Relaxed structures: P42/mnm IrO2(110) on Im-3m W(100)

1 cell of IrO2(110) on 2 of W(100), with [001] along [001]; the film is strained by +0.0% and −0.1% in the plane and +0.2% along its normal. The learned potential PET-MAD placed the film on the substrate, for up to three pairs of terminations. DFT then relaxed up to 6 Å on each side of the interface, with the rest of the substrate held and the rest of the film rigid, and the same atoms of each slab alone.

The interface (8 Ir, 16 O and 16 W atoms), relaxed in r2SCAN+rVV10:
40
Lattice="3.1589 0 0 0 6.3177 0 0 0 38.4" pbc="T T F"
W 1.586 1.579 7.157
W 1.586 4.738 7.157
W 0.002 0.001 8.552
W 0.002 3.159 8.552
W 1.58 1.579 10.203
W 1.58 4.738 10.203
W 0 0 11.747
W 0 3.159 11.747
W 1.576 1.58 13.344
W 1.577 4.737 13.335
W 3.153 3.162 14.907
W 3.153 6.316 14.887
W 1.573 1.572 16.495
W 1.569 4.734 16.465
W 3.146 0.069 18.044
W 3.152 3.098 18.085
O 3.128 4.804 19.337
O 1.546 2.826 19.807
Ir 3.128 1.512 20.244
Ir 1.549 4.806 20.58
O 1.548 0.449 20.86
O 3.127 4.764 21.775
O 3.133 1.839 22.457
Ir 1.552 1.771 23.666
O 1.553 3.711 23.719
Ir 3.133 4.918 23.695
O 1.553 6.136 23.683
O 3.13 1.767 24.889
O 3.13 4.919 25.631
O 1.551 0.547 26.859
Ir 3.131 1.762 26.857
O 1.55 2.974 26.858
Ir 1.551 4.92 26.851
O 3.13 4.91 28.049
O 3.129 1.767 28.801
Ir 3.13 4.931 29.966
Ir 1.551 1.772 30.052
O 1.551 3.729 30.084
O 1.551 6.132 30.094
O 3.13 1.775 31.2

The strained slab of P42/mnm IrO2(110) alone (8 Ir and 16 O atoms), relaxed in r2SCAN+rVV10:
24
Lattice="3.1589 0 0 0 6.3177 0 0 0 25.6" pbc="T T F"
O 2.869 4.871 6.853
O 1.289 0.51 8.012
O 1.289 2.926 8.023
Ir 1.289 4.877 8.018
Ir 2.868 1.719 8.111
O 2.869 4.871 9.251
O 2.868 1.676 10.018
Ir 1.289 1.698 11.22
O 1.288 3.649 11.197
Ir 2.868 4.858 11.199
O 1.288 6.064 11.214
O 2.868 1.701 12.43
O 2.868 4.853 13.171
O 1.289 0.481 14.399
Ir 2.869 1.696 14.397
O 1.288 2.908 14.399
Ir 1.289 4.854 14.391
O 2.868 4.844 15.589
O 2.867 1.701 16.341
Ir 2.868 4.865 17.506
Ir 1.289 1.706 17.592
O 1.289 3.663 17.625
O 1.289 6.066 17.635
O 2.868 1.709 18.74
